Relaxed structures from a DFT study of the etch step (*Si)GeCl3 → *SiCl + GeCl2(g) (GeCl2 leaving; once the site has reacted with 2 Cl2; Ge in place of the reacting Si atom) on Si(100)-(2×1), with one Cl on each dimer atom

They can include metastable forms and reference structures, such as a clean host or a free molecule. Learned potentials proposed many of the starting structures, and made any amorphous part.

A slab (Cl10H16Si55), relaxed in r2SCAN+rVV10 with the first 32 atoms held:
81
Lattice="10.8715 0 0 0 10.8715 0 0 0 27.5" pbc="T T F"
H 0.805 0.805 6.004
H 6.24 0.804 6
H 1.913 1.913 6.004
H 7.35 1.914 6
H 3.523 3.523 6.004
H 8.958 3.522 6
H 4.63 4.63 6.004
H 10.068 4.632 6
H 0.804 6.24 6
H 6.241 6.241 6.004
H 1.914 7.35 6
H 7.348 7.348 6.004
H 3.522 8.958 6
H 8.959 8.959 6.004
H 4.632 10.068 6
H 10.066 10.066 6.004
Si 0 0 6.927
Si 5.436 0 6.927
Si 2.718 2.718 6.927
Si 8.154 2.718 6.927
Si 0 5.436 6.927
Si 5.436 5.436 6.927
Si 2.718 8.154 6.927
Si 8.154 8.154 6.927
Si 4.077 1.359 8.286
Si 9.513 1.359 8.286
Si 1.359 4.077 8.286
Si 6.795 4.077 8.286
Si 4.077 6.795 8.286
Si 9.513 6.795 8.286
Si 1.359 9.513 8.286
Si 6.795 9.513 8.286
Si 8.133 0.023 9.645
Si 2.703 5.443 9.636
Si 8.172 5.408 9.616
Si 0.03 8.116 9.637
Si 5.424 8.169 9.627
Si 2.72 0.032 9.672
Si 5.443 2.7 9.657
Si 10.861 2.726 9.653
Si 6.831 6.804 10.899
Si 9.535 9.513 10.904
Si 1.387 1.45 11.04
Si 9.448 4.02 11.033
Si 4.06 4.081 10.959
Si 4.091 9.526 11.024
Si 6.788 1.363 11.08
Si 1.35 6.742 11.062
Si 5.485 5.426 12.199
Si 8.179 8.159 12.235
Si 0.009 10.864 12.243
Si 10.786 5.365 12.39
Si 2.734 8.154 12.373
Si 8.124 2.694 12.526
Si 2.725 2.872 12.464
Si 5.439 10.862 12.453
Si 4.332 6.913 13.549
Si 4.02 1.381 13.746
Si 9.447 6.802 13.679
Si 1.335 9.526 13.65
Si 6.934 9.499 13.709
Si 9.518 1.17 13.753
Si 6.685 4.163 13.773
Si 1.04 3.932 13.891
Si 2.245 0.386 14.933
Si 7.653 5.961 14.948
Si 6.037 7.745 14.888
Si 10.479 8.533 14.862
Si 0.428 1.953 14.991
Cl 3.522 5.698 14.994
Si 8.764 10.193 14.97
Si 5.343 2.737 15.125
Cl 0.725 5.113 15.612
Cl 6.831 1.665 16.052
Cl 4.192 3.296 16.738
Cl 0.221 8.106 16.779
Cl 5.355 8.169 16.778
Cl 2.784 10.73 16.843
Cl 8.105 5.479 16.895
Cl 10.793 2.219 16.966
Cl 8.482 10.217 17.018

A slab (Cl10H16Si55), relaxed in r2SCAN+rVV10 with the first 32 atoms held:
81
Lattice="10.8715 0 0 0 10.8715 0 0 0 27.5" pbc="T T F"
H 0.805 0.805 6.004
H 6.24 0.804 6
H 1.913 1.913 6.004
H 7.35 1.914 6
H 3.523 3.523 6.004
H 8.958 3.522 6
H 4.63 4.63 6.004
H 10.068 4.632 6
H 0.804 6.24 6
H 6.241 6.241 6.004
H 1.914 7.35 6
H 7.348 7.348 6.004
H 3.522 8.958 6
H 8.959 8.959 6.004
H 4.632 10.068 6
H 10.066 10.066 6.004
Si 0 0 6.927
Si 5.436 0 6.927
Si 2.718 2.718 6.927
Si 8.154 2.718 6.927
Si 0 5.436 6.927
Si 5.436 5.436 6.927
Si 2.718 8.154 6.927
Si 8.154 8.154 6.927
Si 4.077 1.359 8.286
Si 9.513 1.359 8.286
Si 1.359 4.077 8.286
Si 6.795 4.077 8.286
Si 4.077 6.795 8.286
Si 9.513 6.795 8.286
Si 1.359 9.513 8.286
Si 6.795 9.513 8.286
Si 8.134 0.017 9.644
Si 10.857 2.729 9.624
Si 2.713 5.449 9.635
Si 0.042 8.122 9.639
Si 2.744 10.857 9.624
Si 5.457 2.71 9.658
Si 8.11 5.439 9.664
Si 5.425 8.166 9.654
Si 1.357 1.338 10.912
Si 9.521 9.493 10.905
Si 4.082 4.1 10.96
Si 9.478 4.058 10.998
Si 6.703 6.774 11.044
Si 4.127 9.568 11.04
Si 6.793 1.358 11.078
Si 1.413 6.796 11.063
Si 2.74 2.689 12.218
Si 8.169 8.147 12.244
Si 0.005 10.848 12.239
Si 10.847 5.403 12.336
Si 8.168 2.708 12.445
Si 2.79 8.224 12.409
Si 5.463 0.018 12.522
Si 5.283 5.436 12.473
Si 1.223 3.842 13.54
Si 9.509 6.81 13.64
Si 9.545 1.23 13.711
Si 6.779 4.128 13.731
Si 1.357 9.576 13.687
Si 3.999 1.458 13.767
Si 6.994 9.509 13.756
Si 4.238 7.131 13.928
Si 0.432 2.126 14.894
Si 7.786 5.889 14.922
Si 10.492 8.539 14.861
Si 2.203 0.5 14.952
Cl 2.257 4.906 14.953
Si 6.242 7.718 15.001
Si 8.843 10.27 14.969
Si 5.412 2.816 15.104
Cl 3.135 7.566 15.688
Cl 6.484 1.379 16.103
Cl 4.734 4.01 16.631
Cl 0.022 2.804 16.788
Cl 8.304 5.321 16.827
Cl 0.045 7.919 16.775
Cl 2.683 0.073 16.905
Cl 6.049 8.217 16.987
Cl 8.827 10.57 17.013

A slab (Cl10H16Si55), relaxed in r2SCAN+rVV10 with the first 32 atoms held:
81
Lattice="10.8715 0 0 0 10.8715 0 0 0 27.5" pbc="T T F"
H 0.805 0.805 6.004
H 6.24 0.804 6
H 1.913 1.913 6.004
H 7.35 1.914 6
H 3.523 3.523 6.004
H 8.958 3.522 6
H 4.63 4.63 6.004
H 10.068 4.632 6
H 0.804 6.24 6
H 6.241 6.241 6.004
H 7.348 7.348 6.004
H 1.914 7.35 6
H 3.522 8.958 6
H 8.959 8.959 6.004
H 4.632 10.068 6
H 10.066 10.066 6.004
Si 0 0 6.927
Si 5.436 0 6.927
Si 2.718 2.718 6.927
Si 8.154 2.718 6.927
Si 0 5.436 6.927
Si 5.436 5.436 6.927
Si 2.718 8.154 6.927
Si 8.154 8.154 6.927
Si 4.077 1.359 8.286
Si 9.513 1.359 8.286
Si 1.359 4.077 8.286
Si 6.795 4.077 8.286
Si 4.077 6.795 8.286
Si 9.513 6.795 8.286
Si 1.359 9.513 8.286
Si 6.795 9.513 8.286
Si 8.134 0.024 9.644
Si 2.703 5.443 9.636
Si 8.172 5.408 9.616
Si 0.031 8.117 9.637
Si 5.424 8.169 9.627
Si 2.721 0.031 9.672
Si 5.443 2.7 9.657
Si 10.861 2.726 9.653
Si 6.831 6.804 10.899
Si 9.535 9.513 10.903
Si 1.387 1.45 11.039
Si 9.448 4.02 11.033
Si 4.061 4.082 10.959
Si 4.092 9.525 11.025
Si 6.789 1.363 11.08
Si 1.349 6.742 11.061
Si 5.485 5.427 12.201
Si 8.18 8.16 12.235
Si 0.008 10.865 12.242
Si 10.787 5.364 12.39
Si 2.734 8.153 12.375
Si 8.124 2.695 12.526
Si 2.728 2.871 12.462
Si 5.44 10.862 12.451
Si 4.335 6.916 13.552
Si 1.334 9.527 13.649
Si 4.022 1.38 13.745
Si 9.448 6.802 13.678
Si 6.938 9.503 13.708
Si 9.521 1.173 13.752
Si 6.685 4.164 13.774
Si 1.046 3.935 13.888
Si 2.247 0.386 14.931
Si 7.655 5.963 14.948
Si 6.042 7.75 14.888
Si 10.481 8.534 14.863
Si 0.432 1.956 14.988
Cl 3.539 5.7 15.004
Si 8.769 10.196 14.971
Si 5.343 2.735 15.124
Cl 0.735 5.12 15.607
Cl 6.832 1.666 16.053
Cl 4.188 3.288 16.737
Cl 0.222 8.104 16.779
Cl 5.365 8.175 16.78
Cl 2.782 10.729 16.841
Cl 8.109 5.481 16.895
Cl 10.799 2.231 16.962
Cl 8.488 10.222 17.018

A slab (Cl10H16Si55), relaxed in r2SCAN+rVV10 with the first 32 atoms held:
81
Lattice="10.8715 0 0 0 10.8715 0 0 0 27.5" pbc="T T F"
H 0.805 0.805 6.004
H 6.24 0.804 6
H 1.913 1.913 6.004
H 7.35 1.914 6
H 3.523 3.523 6.004
H 8.958 3.522 6
H 4.63 4.63 6.004
H 10.068 4.632 6
H 0.804 6.24 6
H 6.241 6.241 6.004
H 7.348 7.348 6.004
H 1.914 7.35 6
H 3.522 8.958 6
H 8.959 8.959 6.004
H 4.632 10.068 6
H 10.066 10.066 6.004
Si 0 0 6.927
Si 5.436 0 6.927
Si 2.718 2.718 6.927
Si 8.154 2.718 6.927
Si 0 5.436 6.927
Si 5.436 5.436 6.927
Si 2.718 8.154 6.927
Si 8.154 8.154 6.927
Si 4.077 1.359 8.286
Si 9.513 1.359 8.286
Si 1.359 4.077 8.286
Si 6.795 4.077 8.286
Si 4.077 6.795 8.286
Si 9.513 6.795 8.286
Si 1.359 9.513 8.286
Si 6.795 9.513 8.286
Si 8.142 0.012 9.637
Si 10.861 2.73 9.637
Si 2.715 5.438 9.632
Si 0.045 8.109 9.636
Si 5.424 8.164 9.636
Si 2.719 0.036 9.654
Si 5.454 2.7 9.66
Si 8.119 5.435 9.652
Si 9.535 9.492 10.894
Si 1.372 1.429 11.012
Si 9.467 4.048 10.996
Si 4.072 4.083 10.963
Si 6.727 6.783 11.01
Si 4.105 9.555 10.995
Si 6.805 1.35 11.07
Si 1.395 6.757 11.058
Si 8.185 8.141 12.234
Si 0.013 10.842 12.234
Si 2.747 2.818 12.4
Si 5.339 5.409 12.396
Si 10.831 5.366 12.355
Si 2.786 8.191 12.355
Si 8.178 2.689 12.459
Si 5.466 10.845 12.453
Si 9.5 6.797 13.649
Si 1.356 9.524 13.648
Si 9.543 1.186 13.72
Si 4.043 1.373 13.72
Si 6.775 4.114 13.725
Si 6.971 9.485 13.717
Si 1.102 3.893 13.794
Si 4.263 7.049 13.79
Si 2.268 0.392 14.918
Si 7.757 5.89 14.92
Si 6.19 7.704 14.947
Si 10.479 8.546 14.859
Si 0.455 1.961 14.95
Si 5.352 2.796 15.035
Si 8.784 10.243 14.959
Cl 1.008 5.071 15.502
Cl 3.09 7.111 15.501
Cl 4.116 3.999 16.145
Cl 6.464 1.698 16.348
Cl 8.256 5.337 16.836
Cl 0.097 8.062 16.799
Cl 2.823 10.762 16.832
Cl 10.847 2.319 16.916
Cl 5.831 8.192 16.91
Cl 8.583 10.444 16.998

A slab (Cl10H16Si55), relaxed in r2SCAN+rVV10 with the first 32 atoms held:
81
Lattice="10.8715 0 0 0 10.8715 0 0 0 27.5" pbc="T T F"
H 0.805 0.805 6.004
H 6.24 0.804 6
H 1.913 1.913 6.004
H 7.35 1.914 6
H 3.523 3.523 6.004
H 8.958 3.522 6
H 4.63 4.63 6.004
H 10.068 4.632 6
H 0.804 6.24 6
H 6.241 6.241 6.004
H 1.914 7.35 6
H 7.348 7.348 6.004
H 3.522 8.958 6
H 8.959 8.959 6.004
H 4.632 10.068 6
H 10.066 10.066 6.004
Si 0 0 6.927
Si 5.436 0 6.927
Si 2.718 2.718 6.927
Si 8.154 2.718 6.927
Si 0 5.436 6.927
Si 5.436 5.436 6.927
Si 2.718 8.154 6.927
Si 8.154 8.154 6.927
Si 4.077 1.359 8.286
Si 9.513 1.359 8.286
Si 1.359 4.077 8.286
Si 6.795 4.077 8.286
Si 4.077 6.795 8.286
Si 9.513 6.795 8.286
Si 1.359 9.513 8.286
Si 6.795 9.513 8.286
Si 8.133 0.024 9.645
Si 2.703 5.443 9.636
Si 8.172 5.408 9.615
Si 0.03 8.117 9.637
Si 5.424 8.169 9.628
Si 2.722 0.03 9.673
Si 5.443 2.7 9.656
Si 10.861 2.726 9.652
Si 6.832 6.804 10.898
Si 9.536 9.514 10.903
Si 1.388 1.45 11.038
Si 9.446 4.019 11.03
Si 4.062 4.083 10.958
Si 4.09 9.522 11.03
Si 6.787 1.363 11.08
Si 1.349 6.743 11.061
Si 5.488 5.427 12.2
Si 8.179 8.161 12.234
Si 0.01 10.866 12.243
Si 10.783 5.365 12.384
Si 2.732 8.148 12.383
Si 8.124 2.695 12.526
Si 2.727 2.872 12.46
Si 5.438 10.864 12.455
Si 4.336 6.909 13.557
Si 4.018 1.384 13.749
Si 9.447 6.803 13.676
Si 1.334 9.529 13.653
Si 6.938 9.504 13.709
Si 9.521 1.173 13.752
Si 6.686 4.163 13.775
Si 1.045 3.937 13.878
Si 2.242 0.391 14.936
Si 7.655 5.964 14.947
Si 6.042 7.751 14.887
Si 10.48 8.533 14.862
Si 0.428 1.964 14.988
Cl 3.58 5.672 15.016
Si 8.77 10.195 14.971
Si 5.345 2.735 15.128
Cl 0.76 5.137 15.588
Cl 6.836 1.653 16.039
Cl 4.207 3.273 16.759
Cl 0.22 8.102 16.779
Cl 5.363 8.183 16.777
Cl 2.774 10.735 16.847
Cl 8.113 5.479 16.892
Cl 10.793 2.252 16.96
Cl 8.496 10.224 17.019
